Relaxed structures from a DFT study of N on Si's site next to Te on Si's site in Si (Fd-3m)

They can include metastable forms, forms that only their symmetry keeps from distorting, and reference structures, such as a clean host or a free molecule. Many lattices were held, and may come from another functional. Learned potentials proposed many of the starting structures, and made any amorphous part.

A supercell with the defect (1 N, 214 Si and 1 Te atoms, charge +1), relaxed in r2SCAN:
216
Lattice="16.3327 0 0 0 0 16.3327 0 -16.3327 0" pbc="T T T"
Si 0.682 -15.65 0.691
Si 11.572 -15.657 0.675
Si 6.152 -15.642 0.709
Si 3.423 -12.91 0.716
Si 8.863 -12.926 0.692
Si 14.296 -12.935 0.68
Si 0.69 -10.18 0.709
Si 6.134 -10.199 0.69
Si 11.578 -10.207 0.682
Si 3.407 -7.47 0.692
Si 8.851 -7.482 0.68
Si 14.297 -7.47 0.653
Si 0.676 -4.761 0.675
Si 6.126 -4.755 0.682
Si 11.575 -4.758 0.657
Si 3.398 -2.037 0.68
Si 8.863 -2.036 0.653
Si 14.291 -2.042 0.673
Si 10.219 -14.297 2.048
Si 15.651 -14.292 2.048
Si 7.492 -11.568 2.047
Si 12.934 -11.576 2.043
Si 4.765 -8.841 2.047
Si 10.209 -8.85 2.038
Si 2.036 -6.113 2.048
Si 7.483 -6.124 2.038
Si 12.926 -6.131 2.019
Si 4.757 -3.399 2.043
Si 10.202 -3.407 2.02
Si 15.649 -3.403 2.036
Si 2.041 -0.682 2.048
Si 12.93 -0.683 2.036
Si 4.778 -14.289 2.065
Si 2.044 -11.555 2.065
Si 15.646 -8.833 2.055
Si 7.5 -0.686 2.054
Si 3.4 -15.653 3.411
Si 8.855 -15.656 3.412
Si 14.289 -15.659 3.404
Si 0.679 -12.932 3.411
Si 6.137 -12.926 3.42
Si 11.582 -12.938 3.414
Si 3.407 -10.196 3.42
Si 8.851 -10.209 3.407
Si 14.297 -10.236 3.419
Si 0.677 -7.477 3.412
Si 6.123 -7.482 3.407
Si 11.57 -7.493 3.396
Si 3.395 -4.751 3.414
Si 8.84 -4.763 3.396
Si 14.283 -4.777 3.383
Si 0.673 -2.044 3.404
Si 6.097 -2.036 3.419
Si 11.556 -2.049 3.383
Si 12.905 -3.428 4.728
Si 2.039 -14.293 4.766
Si 7.493 -14.296 4.775
Si 12.938 -14.306 4.779
Si 4.767 -11.565 4.773
Si 10.21 -11.578 4.765
Si 15.648 -11.615 4.807
Si 12.926 -8.868 4.757
Si 2.037 -8.839 4.775
Si 7.483 -8.849 4.764
Si 4.755 -6.122 4.765
Si 10.196 -6.137 4.751
Si 15.639 -6.124 4.764
Si 2.027 -3.395 4.779
Si 7.465 -3.406 4.757
Si 4.717 -0.685 4.807
Si 10.208 -0.694 4.764
Si 15.639 -0.694 4.765
Si 0.675 -15.658 6.121
Si 6.118 -15.656 6.128
Si 11.568 -15.664 6.124
Si 3.4 -12.932 6.125
Si 8.858 -12.938 6.138
Si 0.676 -10.214 6.128
Si 6.126 -10.206 6.134
Si 11.576 -10.231 6.131
Si 3.395 -7.475 6.138
Si 8.84 -7.493 6.126
Si 14.284 -7.506 6.113
Si 0.669 -4.765 6.124
Si 6.101 -4.757 6.131
Si 11.552 -4.781 6.109
Si 14.256 -2.077 6.085
Si 8.826 -2.049 6.113
Si 14.304 -13.014 6.203
Si 3.319 -2.029 6.203
Si 4.759 -14.293 7.485
Si 10.224 -14.306 7.493
Si 2.04 -11.574 7.485
Si 7.488 -11.575 7.489
Si 12.942 -11.6 7.497
Si 10.203 -8.867 7.481
Si 15.65 -8.852 7.486
Si 4.757 -8.845 7.489
Si 12.905 -6.16 7.461
Si 2.027 -6.109 7.493
Si 7.466 -6.13 7.481
Si 4.733 -3.391 7.497
Si 10.172 -3.427 7.461
Si 15.597 -3.428 7.461
Si 7.48 -0.683 7.486
Si 12.905 -0.735 7.461
Si 15.652 -14.444 7.597
Si 1.889 -0.681 7.597
Si 3.391 -15.667 8.844
Si 8.847 -15.659 8.845
Si 0.665 -12.941 8.844
Si 14.292 -10.217 8.848
Si 0.674 -7.486 8.845
Si 11.557 -7.506 8.841
Si 8.827 -4.776 8.841
Si 14.256 -4.804 8.813
Si 11.528 -2.077 8.813
Si 6.115 -2.041 8.848
Si 14.394 -16.031 8.95
Si 11.648 -13.014 8.861
Si 6.124 -12.934 8.852
Si 3.399 -10.209 8.852
Si 8.864 -10.235 8.853
Si 6.098 -7.469 8.853
Si 3.318 -4.684 8.861
Si 0.301 -1.939 8.95
N 15.218 -1.114 9.771
Si 13.044 -14.444 10.21
Si 7.493 -14.291 10.206
Si 2.202 -14.131 10.158
Si 10.253 -11.615 10.203
Si 15.66 -11.569 10.215
Si 4.802 -11.53 10.208
Si 12.931 -8.852 10.205
Si 2.042 -8.84 10.206
Si 7.501 -8.832 10.202
Si 4.717 -6.08 10.203
Si 10.209 -6.123 10.194
Si 15.639 -6.124 10.195
Si 7.48 -3.402 10.205
Si 12.906 -3.427 10.155
Si 1.888 -3.289 10.21
Si 4.763 -0.673 10.215
Si 10.209 -0.693 10.195
Si 14.396 -1.938 11.193
Te 0.681 -15.651 11.572
Si 11.563 -15.658 11.563
Si 6.135 -15.65 11.571
Si 3.478 -12.854 11.624
Si 8.856 -12.932 11.568
Si 14.29 -12.941 11.556
Si 0.683 -10.197 11.572
Si 6.153 -10.18 11.577
Si 11.572 -10.215 11.565
Si 3.401 -7.477 11.568
Si 8.856 -7.476 11.565
Si 14.289 -7.486 11.563
Si 0.675 -4.77 11.563
Si 6.118 -4.76 11.565
Si 11.569 -4.764 11.557
Si 3.391 -2.043 11.556
Si 8.847 -2.044 11.563
Si 15.655 -3.291 12.776
Si 13.043 -0.678 12.776
Si 4.811 -14.272 12.948
Si 10.211 -14.293 12.928
Si 7.509 -11.555 12.931
Si 12.93 -11.575 12.927
Si 2.061 -11.521 12.948
Si 4.778 -8.824 12.93
Si 10.219 -8.84 12.923
Si 15.651 -8.84 12.929
Si 2.04 -6.122 12.928
Si 7.492 -6.114 12.923
Si 12.937 -6.109 12.914
Si 4.758 -3.403 12.927
Si 10.223 -3.396 12.914
Si 7.493 -0.682 12.929
Si 15.605 -14.131 13.094
Si 2.202 -0.728 13.093
Si 14.304 -4.686 14.207
Si 11.647 -2.028 14.207
Si 8.855 -15.653 14.289
Si 14.288 -15.668 14.281
Si 6.159 -12.91 14.311
Si 11.569 -12.932 14.289
Si 3.423 -10.174 14.311
Si 8.863 -10.197 14.295
Si 14.296 -10.209 14.287
Si 0.679 -7.478 14.289
Si 6.136 -7.47 14.295
Si 11.58 -7.476 14.283
Si 3.4 -4.764 14.289
Si 8.857 -4.752 14.283
Si 0.664 -2.045 14.281
Si 6.123 -2.037 14.287
Si 3.478 -15.594 14.367
Si 0.739 -12.854 14.367
Si 12.93 -14.293 15.647
Si 12.933 -8.845 15.644
Si 10.21 -6.123 15.643
Si 15.648 -6.08 15.605
Si 2.039 -3.403 15.647
Si 7.487 -3.399 15.644
Si 12.942 -3.391 15.621
Si 10.253 -0.684 15.605
Si 2.061 -14.272 15.701
Si 7.509 -14.289 15.665
Si 4.776 -11.557 15.664
Si 10.217 -11.566 15.655
Si 15.654 -11.531 15.69
Si 2.043 -8.823 15.665
Si 7.492 -8.841 15.652
Si 4.767 -6.116 15.655
Si 4.801 -0.679 15.689
Si 15.659 -0.674 15.653
